Relaxed structures from a DFT study of N on Zr's site in free-standing monolayer ZrNCl (β)

They can include metastable forms and reference structures, such as a clean host or a free molecule. Learned potentials proposed many of the starting structures, and made any amorphous part.

A slab (Cl54N55Zr53, charge +2, net moment 1 μB), relaxed in HSE06:
162
Lattice="16.2183 9.3637 0 -16.2183 9.3637 0 0 0 22" pbc="T T F"
Cl -0.001 2.089 7.793
Cl -3.611 2.086 7.867
Cl 3.612 2.089 7.862
Cl -8.998 5.201 7.921
Cl -5.392 5.183 7.934
Cl -1.802 5.192 7.911
Cl 1.801 5.193 7.91
Cl 5.393 5.185 7.933
Cl 9 5.202 7.922
Cl -7.239 8.319 7.926
Cl -3.622 8.326 7.912
Cl 3.621 8.327 7.912
Cl 7.24 8.32 7.926
Cl -10.892 8.358 7.948
Cl -0.001 8.354 7.899
Cl -9.057 11.433 7.939
Cl -5.435 11.446 7.917
Cl 5.435 11.447 7.916
Cl 9.059 11.433 7.941
Cl -1.812 11.468 7.908
Cl 1.811 11.468 7.908
Cl -3.595 14.593 7.918
Cl -0.001 14.578 7.907
Cl 3.596 14.591 7.916
Cl -1.75 17.702 7.878
Cl 1.746 17.703 7.874
Cl 10.895 8.359 7.952
Zr -1.839 1.107 9.504
Zr 1.843 1.108 9.5
Zr -7.187 4.152 9.717
Zr -3.592 4.184 9.73
Zr 0 4.225 9.666
Zr 3.592 4.185 9.728
Zr 7.187 4.152 9.716
Zr -9.007 7.273 9.711
Zr -5.413 7.286 9.71
Zr -1.811 7.325 9.687
Zr 1.81 7.326 9.686
Zr 5.413 7.287 9.71
Zr 9.007 7.273 9.712
Zr -10.837 10.399 9.744
Zr -7.233 10.399 9.712
Zr -3.626 10.413 9.697
Zr 0 10.425 9.692
Zr 3.625 10.413 9.696
Zr 7.233 10.399 9.712
Zr 10.839 10.399 9.748
Zr -5.429 13.516 9.699
Zr -1.814 13.508 9.704
Zr 1.814 13.508 9.703
Zr 5.429 13.516 9.698
Zr -3.601 16.632 9.7
Zr 0 16.594 9.67
Zr 3.601 16.632 9.696
N 0.004 0.03 10.146
N 1.786 3.101 10.149
N 0 6.288 10.124
N -1.811 9.397 10.142
N 1.811 9.397 10.141
N -3.624 12.492 10.149
N 3.623 12.492 10.148
N -5.402 15.604 10.146
N 1.795 15.608 10.149
N 5.401 15.604 10.145
N -5.365 3.099 10.183
N -1.785 3.1 10.151
N 5.365 3.1 10.181
N -7.207 6.23 10.165
N 7.206 6.231 10.165
N -3.599 6.25 10.16
N 3.599 6.251 10.159
N -12.754 9.421 10.213
N -9.048 9.361 10.171
N -5.428 9.364 10.159
N 5.428 9.365 10.158
N 9.048 9.361 10.172
N 12.758 9.421 10.221
N -7.238 12.479 10.161
N 0 12.504 10.153
N 7.238 12.479 10.161
N -1.794 15.608 10.152
N 0.006 0.717 11.34
N -1.167 1.113 11.708
N 1.182 1.109 11.708
N 0.001 4.268 11.805
N -12.577 7.271 11.824
N -1.805 7.328 11.836
N 1.805 7.328 11.835
N 12.575 7.268 11.827
N -3.625 10.412 11.848
N 0 10.425 11.844
N 3.625 10.413 11.848
N -5.439 13.514 11.848
N 5.439 13.515 11.848
N -0.002 16.484 11.789
N -7.163 4.142 11.864
N 7.162 4.142 11.863
N -3.552 4.168 11.877
N 3.553 4.169 11.875
N -9.002 7.268 11.858
N -5.406 7.282 11.861
N 5.406 7.283 11.86
N 9.001 7.268 11.859
N -10.876 10.355 11.879
N -7.238 10.394 11.863
N 7.237 10.395 11.863
N 10.874 10.354 11.882
N -1.822 13.521 11.853
N 1.821 13.521 11.852
Zr -5.362 3.108 12.318
Zr 5.362 3.108 12.316
Zr -7.191 6.23 12.317
Zr 7.191 6.23 12.316
Zr -3.595 6.269 12.312
Zr 0 6.345 12.292
Zr 3.595 6.269 12.312
Zr -12.652 9.265 12.322
Zr -9.029 9.346 12.32
Zr 9.027 9.346 12.321
Zr 12.647 9.262 12.329
Zr -5.421 9.366 12.312
Zr -1.811 9.401 12.3
Zr 1.811 9.402 12.299
Zr 5.42 9.367 12.311
Zr -7.24 12.471 12.313
Zr -3.626 12.481 12.307
Zr 0 12.496 12.31
Zr 3.626 12.482 12.306
Zr 7.239 12.472 12.313
Zr -5.442 15.575 12.307
Zr -1.841 15.588 12.34
Zr 1.839 15.589 12.336
Zr 5.44 15.576 12.306
Zr -1.697 3.22 12.357
Zr 1.7 3.22 12.356
Cl -3.387 1.975 13.994
Cl 3.39 1.976 13.994
Cl -1.808 17.659 13.961
Cl 1.804 17.659 13.956
Cl -8.985 5.187 14.097
Cl -5.367 5.179 14.1
Cl 5.367 5.178 14.099
Cl 8.983 5.185 14.097
Cl -1.793 5.285 14.086
Cl 1.794 5.285 14.086
Cl -10.85 8.3 14.089
Cl -7.22 8.313 14.1
Cl -3.607 8.34 14.091
Cl 3.606 8.34 14.09
Cl 7.217 8.312 14.1
Cl 10.845 8.298 14.092
Cl 0 8.362 14.087
Cl -9.076 11.424 14.098
Cl -5.432 11.443 14.094
Cl 5.431 11.444 14.093
Cl 9.074 11.425 14.099
Cl -1.813 11.454 14.09
Cl 1.813 11.456 14.089
Cl -3.64 14.56 14.095
Cl 0 14.551 14.108
Cl 3.638 14.562 14.093
Cl 0.002 2.47 14.207

A slab (Cl54N55Zr53, charge +1), relaxed in HSE06:
162
Lattice="16.2183 9.3637 0 -16.2183 9.3637 0 0 0 22" pbc="T T F"
Cl 0.001 2.26 7.678
Cl -14.278 8.298 7.727
Cl 14.276 8.297 7.724
Cl -3.601 2.116 7.845
Cl 3.599 2.115 7.847
Cl -1.793 5.137 7.95
Cl 1.792 5.138 7.95
Cl -8.97 5.198 7.894
Cl -5.365 5.164 7.93
Cl 5.364 5.164 7.93
Cl 8.969 5.197 7.894
Cl -7.245 8.315 7.905
Cl -3.62 8.298 7.887
Cl 0 8.313 7.873
Cl 3.62 8.299 7.887
Cl 7.244 8.315 7.905
Cl -10.874 8.386 7.945
Cl 10.873 8.386 7.945
Cl -9.095 11.434 7.933
Cl -5.458 11.434 7.883
Cl 5.457 11.434 7.883
Cl 9.095 11.435 7.933
Cl -1.823 11.455 7.861
Cl 1.823 11.455 7.861
Cl -3.654 14.57 7.868
Cl 0 14.597 7.883
Cl 3.653 14.571 7.868
Zr -1.723 1.007 9.346
Zr 1.721 1.007 9.352
Zr 0 10.437 9.65
N -0.002 0.043 9.737
Zr -7.168 4.145 9.703
Zr -3.552 4.14 9.747
Zr 3.552 4.14 9.747
Zr 7.168 4.145 9.703
Zr 0 4.158 9.729
Zr -12.621 7.29 9.677
Zr -9.009 7.273 9.697
Zr -5.406 7.277 9.692
Zr -1.806 7.312 9.678
Zr 1.806 7.312 9.678
Zr 5.406 7.277 9.692
Zr 9.009 7.273 9.697
Zr 12.62 7.289 9.677
Zr -7.251 10.397 9.691
Zr -3.628 10.418 9.663
Zr 3.628 10.418 9.663
Zr 7.25 10.397 9.691
Zr -5.436 13.52 9.663
Zr -1.822 13.541 9.652
Zr 1.821 13.541 9.652
Zr 5.436 13.52 9.664
Zr 0 16.642 9.7
Zr -10.896 10.392 9.76
Zr 10.895 10.392 9.76
N -10.797 6.233 10.12
N -7.196 6.223 10.146
N 7.196 6.223 10.146
N 10.796 6.232 10.12
N 0 6.266 10.131
N -5.433 9.362 10.127
N -1.812 9.394 10.103
N 1.812 9.394 10.103
N 5.432 9.362 10.127
N -7.255 12.477 10.133
N -3.628 12.496 10.105
N 0 12.51 10.089
N 3.627 12.496 10.105
N 7.255 12.477 10.133
N -1.862 15.626 10.082
N 1.862 15.626 10.082
N -5.333 3.095 10.191
N 5.333 3.095 10.191
N -3.591 6.228 10.152
N 3.591 6.228 10.152
N -9.07 9.366 10.16
N 9.069 9.367 10.16
N 12.847 9.446 10.25
N -1.746 2.984 10.251
N 1.745 2.987 10.251
N -12.847 9.446 10.25
N 0 16.486 11.743
N -12.549 7.277 11.814
N -8.99 7.266 11.841
N -5.403 7.29 11.84
N -1.807 7.342 11.821
N 1.807 7.342 11.821
N 5.403 7.29 11.84
N 8.99 7.266 11.84
N 12.548 7.277 11.813
N -7.239 10.394 11.839
N -3.625 10.421 11.811
N 0 10.435 11.797
N 3.624 10.421 11.811
N 7.239 10.394 11.839
N -5.446 13.505 11.812
N -1.813 13.532 11.796
N 1.812 13.532 11.796
N 5.445 13.505 11.813
N -7.151 4.135 11.85
N 7.151 4.135 11.85
N -3.537 4.183 11.892
N 3.538 4.184 11.892
N 0 4.281 11.86
N -10.885 10.348 11.886
N 10.885 10.348 11.886
N -1.156 0.901 12.12
N 1.16 0.905 12.113
N 0.002 0.846 12.167
Zr 0 12.522 12.24
Zr -5.365 3.099 12.32
Zr 5.365 3.099 12.32
Zr -7.19 6.23 12.294
Zr 7.19 6.23 12.294
Zr -3.6 6.296 12.297
Zr 3.6 6.296 12.297
Zr 0 6.369 12.284
Zr -9.028 9.34 12.3
Zr 9.028 9.339 12.3
Zr -5.419 9.379 12.278
Zr -1.809 9.424 12.258
Zr 1.809 9.424 12.258
Zr 5.419 9.379 12.278
Zr -7.237 12.471 12.283
Zr -3.614 12.503 12.26
Zr 3.613 12.503 12.26
Zr 7.237 12.471 12.283
Zr -5.434 15.568 12.277
Zr -1.761 15.623 12.272
Zr 1.76 15.623 12.273
Zr 5.434 15.568 12.278
Zr -1.741 3.276 12.402
Zr 1.742 3.276 12.402
Zr -12.643 9.225 12.36
Zr 12.642 9.225 12.359
Cl -3.414 2.009 14.025
Cl 3.415 2.01 14.026
Cl -1.81 11.464 14.047
Cl 1.81 11.464 14.048
Cl -3.651 14.527 14.049
Cl 3.65 14.527 14.05
Cl -5.369 5.189 14.092
Cl 5.369 5.189 14.092
Cl -1.818 5.342 14.097
Cl 1.817 5.343 14.097
Cl -10.791 8.287 14.093
Cl -7.205 8.314 14.082
Cl 7.205 8.314 14.081
Cl 10.79 8.286 14.093
Cl -3.609 8.363 14.07
Cl 0 8.391 14.066
Cl 3.608 8.363 14.07
Cl -9.068 11.425 14.09
Cl -5.431 11.442 14.064
Cl 5.431 11.442 14.064
Cl 9.068 11.425 14.089
Cl -7.241 14.54 14.075
Cl 0 14.537 14.07
Cl 7.241 14.541 14.075
Cl -1.983 17.547 14.107
Cl 1.98 17.549 14.107
Cl 0.001 2.633 14.322

A slab (Cl54N55Zr53, net moment 1 μB), relaxed in HSE06:
162
Lattice="16.2183 9.3637 0 -16.2183 9.3637 0 0 0 22" pbc="T T F"
Cl 3.662 2.115 7.826
Cl 0 2.076 7.898
Cl -8.986 5.2 7.942
Cl -5.397 5.211 7.947
Cl -1.785 5.239 7.93
Cl -14.421 8.327 7.898
Cl -3.612 8.342 7.944
Cl 0.01 8.345 7.942
Cl 10.789 8.307 7.938
Cl 1.815 11.449 7.947
Cl 5.419 11.429 7.944
Cl 9.016 11.434 7.947
Cl -1.808 11.455 7.947
Cl -3.631 14.554 7.937
Cl 3.644 14.562 7.93
Cl -3.6 2.098 7.971
Cl 1.819 5.161 7.97
Cl 5.378 5.175 7.974
Cl 8.965 5.176 7.952
Cl -7.222 8.33 7.954
Cl 3.603 8.309 7.954
Cl 7.191 8.301 7.952
Cl -10.84 8.359 7.971
Cl -9.048 11.434 7.974
Cl -5.435 11.441 7.952
Cl 0.017 14.561 7.971
Cl 14.541 8.396 8.064
Zr 1.957 1.13 9.418
Zr -0.002 4.193 9.737
Zr -1.805 7.315 9.739
Zr 5.432 13.508 9.739
Zr 3.63 16.63 9.737
Zr -7.188 4.15 9.753
Zr -3.603 4.192 9.755
Zr 3.601 4.182 9.797
Zr 7.192 4.153 9.77
Zr -8.987 7.266 9.755
Zr -5.401 7.291 9.754
Zr 1.799 7.312 9.755
Zr 5.405 7.283 9.764
Zr 8.995 7.268 9.753
Zr 12.587 7.267 9.752
Zr -10.797 10.391 9.797
Zr -7.209 10.403 9.764
Zr -3.611 10.417 9.753
Zr 0 10.428 9.753
Zr 3.614 10.405 9.754
Zr 7.215 10.392 9.753
Zr 10.796 10.392 9.762
Zr 14.311 10.46 9.821
Zr -5.427 13.52 9.753
Zr -1.821 13.518 9.762
Zr 1.829 13.512 9.755
Zr -0.004 16.527 9.82
N 1.814 3.02 10.226
N -5.391 3.12 10.198
N 5.365 3.098 10.228
N -1.772 3.201 10.168
N -10.784 6.225 10.18
N -7.192 6.236 10.198
N 3.597 6.243 10.213
N 7.187 6.221 10.209
N 10.774 6.22 10.187
N -3.597 6.266 10.193
N -0.001 6.276 10.18
N 9.001 9.346 10.199
N 12.573 9.339 10.17
N -12.697 9.426 10.227
N -9.014 9.358 10.214
N -5.412 9.369 10.203
N -1.803 9.391 10.192
N 1.804 9.381 10.197
N 5.408 9.356 10.203
N -7.238 12.478 10.209
N -3.624 12.486 10.199
N 0.006 12.499 10.198
N 3.628 12.48 10.193
N 7.231 12.471 10.192
N -1.844 15.583 10.17
N 1.886 15.593 10.168
N 0.16 0.092 10.27
N -15.665 9.677 11.483
N 1.556 0.898 11.836
N -1.976 1.165 11.83
N 0.02 16.433 11.829
N 7.17 4.14 11.918
N -7.193 4.155 11.902
N -3.603 4.185 11.901
N 0.046 4.228 11.868
N 3.562 4.176 11.932
N -12.534 7.29 11.868
N -8.987 7.27 11.902
N -5.4 7.288 11.904
N -1.802 7.316 11.889
N 1.802 7.31 11.902
N 5.4 7.283 11.915
N 8.986 7.269 11.903
N 12.574 7.26 11.868
N -10.822 10.361 11.932
N -7.212 10.399 11.915
N -3.611 10.41 11.905
N 0.002 10.421 11.902
N 3.612 10.407 11.904
N 7.21 10.396 11.905
N 10.797 10.398 11.909
N -5.431 13.511 11.902
N -1.815 13.515 11.909
N 1.823 13.515 11.901
N 5.435 13.51 11.889
Zr 10.807 6.24 12.348
Zr -0.011 6.296 12.341
Zr -1.803 9.391 12.349
Zr 7.231 12.47 12.349
Zr 5.447 15.57 12.341
Zr -5.384 3.107 12.351
Zr -1.804 3.109 12.366
Zr 5.383 3.108 12.373
Zr 1.728 3.219 12.408
Zr -7.184 6.227 12.354
Zr 7.2 6.236 12.363
Zr -3.595 6.252 12.353
Zr 3.596 6.272 12.367
Zr -12.567 9.251 12.409
Zr -8.989 9.342 12.367
Zr -5.399 9.366 12.358
Zr 1.801 9.393 12.354
Zr 5.412 9.369 12.358
Zr 9.017 9.352 12.36
Zr 12.643 9.358 12.372
Zr -7.218 12.482 12.363
Zr -3.611 12.497 12.36
Zr -0.001 12.512 12.351
Zr 3.617 12.488 12.353
Zr -1.793 15.634 12.372
Zr 1.791 15.611 12.366
Cl 3.491 2.016 14.086
Cl 0.03 2.288 14.127
Cl -1.79 5.261 14.138
Cl -14.222 8.246 14.128
Cl 14.271 8.239 14.111
Cl 10.763 8.303 14.15
Cl -3.647 14.534 14.15
Cl 3.661 14.547 14.138
Cl -3.621 2.112 14.174
Cl -8.992 5.193 14.15
Cl -5.399 5.212 14.153
Cl 1.804 5.247 14.159
Cl 5.374 5.179 14.164
Cl 8.977 5.183 14.155
Cl -10.772 8.302 14.16
Cl -7.203 8.316 14.16
Cl -3.601 8.334 14.152
Cl 0.001 8.344 14.15
Cl 3.601 8.332 14.16
Cl 7.192 8.313 14.159
Cl -9.047 11.429 14.164
Cl -5.424 11.436 14.159
Cl -1.806 11.441 14.155
Cl 1.814 11.446 14.153
Cl 5.417 11.442 14.152
Cl 9.005 11.443 14.155
Cl 0.018 14.535 14.174

A slab (Cl54N55Zr53, charge -1), relaxed in r2SCAN+rVV10:
162
Lattice="16.2167 9.3627 0 -16.2167 9.3627 0 0 0 22" pbc="T T F"
Cl -0.004 2.225 7.725
Cl 14.289 8.253 7.726
Cl -3.663 2.115 7.822
Cl 3.568 2.097 7.895
Cl -1.823 5.131 7.933
Cl -8.962 5.175 7.877
Cl -5.365 5.15 7.921
Cl 1.778 5.245 7.864
Cl 5.389 5.212 7.862
Cl 8.987 5.207 7.859
Cl -14.396 8.312 7.869
Cl -10.795 8.312 7.864
Cl -7.197 8.287 7.873
Cl -3.605 8.286 7.876
Cl -0.015 8.34 7.858
Cl 7.239 8.342 7.877
Cl 3.614 8.35 7.858
Cl 10.862 8.377 7.933
Cl -9.033 11.429 7.862
Cl -5.424 11.421 7.858
Cl 9.074 11.435 7.921
Cl -1.819 11.453 7.862
Cl 1.803 11.472 7.862
Cl 5.442 11.452 7.873
Cl -3.653 14.564 7.865
Cl -0.032 14.587 7.895
Cl 3.621 14.556 7.864
Zr -1.713 0.989 9.302
Zr 1.765 1.045 9.749
Zr -7.175 4.143 9.712
Zr 7.174 4.146 9.671
Zr -0.007 4.169 9.709
Zr 3.575 4.172 9.681
Zr -12.619 7.286 9.676
Zr -9.007 7.267 9.682
Zr -5.397 7.259 9.696
Zr -1.802 7.3 9.691
Zr 1.801 7.316 9.663
Zr 5.396 7.294 9.674
Zr 8.994 7.274 9.691
Zr 12.603 7.285 9.709
Zr -10.852 10.385 9.69
Zr -7.232 10.381 9.673
Zr -3.618 10.406 9.674
Zr -0.003 10.441 9.67
Zr 3.611 10.436 9.673
Zr 7.233 10.408 9.696
Zr -5.435 13.508 9.663
Zr -1.825 13.544 9.681
Zr 5.42 13.53 9.682
Zr 1.798 13.569 9.69
Zr -0.022 16.675 9.749
Zr -3.55 4.111 9.762
Zr 10.882 10.383 9.762
N -0.09 0.052 9.909
N 5.376 3.118 10.125
N 1.75 3.189 10.125
N -10.785 6.227 10.121
N -7.19 6.212 10.148
N 7.187 6.237 10.123
N 10.776 6.222 10.127
N 0 6.283 10.127
N 3.593 6.263 10.12
N -12.629 9.343 10.126
N -9.027 9.346 10.127
N -5.414 9.344 10.127
N -1.807 9.383 10.122
N 1.803 9.404 10.112
N 5.419 9.38 10.127
N -7.242 12.462 10.112
N -3.627 12.483 10.12
N -0.012 12.511 10.125
N 3.609 12.508 10.127
N 7.242 12.484 10.148
N -1.887 15.616 10.125
N 1.811 15.629 10.126
N -5.345 3.086 10.205
N -3.589 6.205 10.161
N 9.049 9.369 10.161
N -1.761 2.916 10.275
N 12.811 9.43 10.275
N 1.903 1.155 11.825
N 3.596 4.185 11.846
N 7.182 4.152 11.835
N -12.583 7.265 11.827
N -8.989 7.268 11.846
N 1.809 7.337 11.826
N 5.396 7.296 11.839
N -7.223 10.385 11.837
N -3.62 10.405 11.839
N -0.004 10.43 11.835
N 3.612 10.426 11.837
N -5.449 13.491 11.827
N -1.826 13.519 11.846
N 5.429 13.514 11.846
N -0.048 16.5 11.825
N -7.158 4.133 11.876
N -3.537 4.165 11.913
N -0.031 4.265 11.857
N -5.399 7.275 11.861
N -1.808 7.322 11.851
N 8.972 7.268 11.851
N 12.508 7.258 11.858
N 10.842 10.344 11.913
N -10.824 10.397 11.852
N 7.217 10.402 11.861
N 1.801 13.539 11.852
N -1.271 0.732 12.282
Zr -5.37 3.101 12.347
Zr 1.806 3.108 12.339
Zr 5.373 3.105 12.292
Zr -10.824 6.25 12.297
Zr -7.205 6.235 12.313
Zr 7.173 6.225 12.294
Zr -3.592 6.273 12.322
Zr 0.019 6.323 12.303
Zr 3.593 6.257 12.293
Zr 8.989 9.337 12.322
Zr -12.684 9.366 12.328
Zr -9.038 9.35 12.298
Zr -5.42 9.364 12.296
Zr -1.805 9.402 12.293
Zr 1.806 9.407 12.285
Zr 5.398 9.375 12.296
Zr -7.243 12.459 12.285
Zr -3.622 12.486 12.293
Zr -0.002 12.52 12.292
Zr 3.6 12.515 12.298
Zr 7.215 12.486 12.313
Zr -5.466 15.548 12.303
Zr -1.789 15.608 12.34
Zr 1.764 15.665 12.328
Zr -1.703 3.245 12.391
Zr 12.556 9.216 12.392
N -0.376 0.215 12.677
Cl -3.429 1.981 14.064
Cl 3.629 2.124 14.143
Cl -8.977 5.183 14.115
Cl -5.37 5.177 14.135
Cl 5.398 5.218 14.105
Cl -1.815 5.309 14.141
Cl 1.829 5.33 14.106
Cl -14.222 8.212 14.146
Cl -10.756 8.306 14.11
Cl -7.195 8.311 14.112
Cl -3.61 8.346 14.115
Cl 7.184 8.317 14.115
Cl 10.711 8.28 14.141
Cl 0.002 8.372 14.107
Cl 3.607 8.356 14.1
Cl -9.013 11.439 14.105
Cl -5.433 11.424 14.1
Cl -1.819 11.442 14.105
Cl 1.804 11.449 14.105
Cl 5.422 11.439 14.112
Cl 9.049 11.426 14.135
Cl -7.249 14.538 14.107
Cl -3.701 14.476 14.106
Cl -0.024 14.521 14.144
Cl 3.646 14.525 14.11
Cl 0.045 2.524 14.273
Cl -2.163 17.423 14.275

A slab (Cl54N55Zr53, charge -1), relaxed in r2SCAN+rVV10:
162
Lattice="16.2167 9.3627 0 -16.2167 9.3627 0 0 0 22" pbc="T T F"
Cl -3.685 2.127 7.806
Cl 0.01 2.065 7.876
Cl -8.979 5.184 7.908
Cl -5.396 5.199 7.914
Cl -1.816 5.21 7.897
Cl 1.791 5.235 7.892
Cl 5.389 5.204 7.913
Cl 8.978 5.192 7.903
Cl -10.794 8.309 7.907
Cl -7.199 8.314 7.912
Cl -3.608 8.328 7.909
Cl 3.604 8.341 7.908
Cl 7.202 8.323 7.909
Cl 10.799 8.331 7.898
Cl -0.007 8.356 7.902
Cl -9.023 11.436 7.916
Cl -5.422 11.435 7.908
Cl 5.418 11.441 7.912
Cl 9.017 11.436 7.914
Cl -1.812 11.458 7.913
Cl 1.802 11.46 7.916
Cl -3.639 14.558 7.892
Cl 3.625 14.556 7.907
Cl -1.783 17.685 7.877
Cl 3.59 2.083 7.95
Cl -14.52 8.383 8.032
Cl -0.009 14.575 7.95
Zr -1.912 1.104 9.452
Zr 7.181 4.15 9.729
Zr -7.198 4.156 9.728
Zr -3.603 4.178 9.728
Zr -0.007 4.19 9.694
Zr 3.588 4.176 9.736
Zr -12.591 7.27 9.739
Zr -8.998 7.273 9.727
Zr -5.405 7.285 9.727
Zr -1.802 7.31 9.715
Zr 1.799 7.31 9.715
Zr 5.393 7.286 9.725
Zr 8.986 7.269 9.716
Zr 12.585 7.275 9.696
Zr -10.812 10.389 9.745
Zr -7.219 10.396 9.729
Zr -3.613 10.412 9.725
Zr -0.003 10.433 9.729
Zr 3.605 10.417 9.729
Zr 7.206 10.401 9.727
Zr 10.798 10.394 9.729
Zr -5.431 13.514 9.715
Zr -1.823 13.531 9.735
Zr 1.814 13.532 9.745
Zr 5.42 13.52 9.727
Zr -14.355 10.434 9.829
Zr 0.003 16.578 9.829
N -1.816 3.084 10.139
N 12.639 9.394 10.141
N -5.384 3.109 10.176
N 5.385 3.118 10.184
N 1.763 3.189 10.154
N -10.77 6.219 10.171
N -7.19 6.228 10.177
N -3.599 6.246 10.173
N 7.187 6.235 10.172
N 10.778 6.228 10.152
N -0.004 6.279 10.152
N 3.591 6.261 10.171
N -12.576 9.33 10.168
N -9.005 9.35 10.181
N -5.409 9.361 10.177
N -1.806 9.384 10.172
N 1.798 9.389 10.172
N 5.406 9.367 10.177
N 9.009 9.357 10.173
N -7.232 12.474 10.173
N -3.626 12.486 10.171
N -0.008 12.503 10.184
N 3.618 12.487 10.18
N 7.228 12.476 10.177
N -1.881 15.604 10.154
N 1.849 15.59 10.168
N -0.13 0.076 10.319
N 15.707 9.653 11.614
N -1.631 0.941 11.662
N 1.993 1.166 11.847
N -0.052 4.215 11.845
N 12.541 7.301 11.847
N -0.014 16.416 11.846
N -7.18 4.146 11.892
N -3.568 4.159 11.888
N 3.597 4.185 11.898
N 7.19 4.157 11.895
N -12.563 7.254 11.878
N -8.983 7.272 11.894
N -5.397 7.281 11.894
N -1.808 7.306 11.881
N 1.794 7.309 11.88
N 5.396 7.287 11.892
N 8.986 7.276 11.882
N -10.794 10.399 11.91
N -7.208 10.399 11.896
N -3.612 10.409 11.892
N -0.005 10.421 11.895
N 3.607 10.406 11.896
N 7.213 10.397 11.895
N 10.831 10.374 11.89
N -5.432 13.518 11.881
N -1.826 13.519 11.897
N 1.814 13.512 11.91
N 5.428 13.507 11.893
Zr -5.379 3.106 12.338
Zr -1.738 3.14 12.335
Zr -10.802 6.237 12.349
Zr -7.197 6.234 12.348
Zr -3.593 6.249 12.342
Zr 3.588 6.249 12.347
Zr 7.186 6.233 12.345
Zr 10.783 6.231 12.329
Zr -0.005 6.272 12.329
Zr 12.628 9.298 12.34
Zr -5.409 9.365 12.348
Zr -1.804 9.386 12.344
Zr 1.797 9.384 12.345
Zr 5.402 9.364 12.348
Zr 9.009 9.35 12.343
Zr -7.227 12.478 12.345
Zr -3.617 12.494 12.347
Zr 7.219 12.479 12.348
Zr 1.786 3.107 12.368
Zr 5.377 3.109 12.353
Zr -12.64 9.354 12.386
Zr -9.015 9.354 12.357
Zr -0.003 12.515 12.352
Zr 3.609 12.493 12.357
Zr -1.797 15.625 12.368
Zr 1.797 15.633 12.385
Cl -3.518 2.032 14.075
Cl -0.038 2.247 14.099
Cl -1.814 5.225 14.135
Cl 1.781 5.257 14.144
Cl -14.275 8.241 14.129
Cl 10.785 8.322 14.137
Cl 14.252 8.272 14.102
Cl -3.661 14.555 14.144
Cl 3.633 2.118 14.194
Cl -8.973 5.181 14.158
Cl -5.377 5.179 14.151
Cl 5.399 5.217 14.159
Cl 8.992 5.204 14.151
Cl -10.749 8.301 14.166
Cl -7.185 8.313 14.161
Cl -3.602 8.326 14.155
Cl -0.011 8.337 14.151
Cl 3.599 8.331 14.156
Cl 7.206 8.32 14.155
Cl -8.998 11.447 14.164
Cl -5.415 11.444 14.156
Cl -1.818 11.442 14.159
Cl 1.804 11.433 14.164
Cl 5.426 11.429 14.161
Cl 9.044 11.43 14.151
Cl -0.017 14.521 14.194
Cl 3.653 14.522 14.166
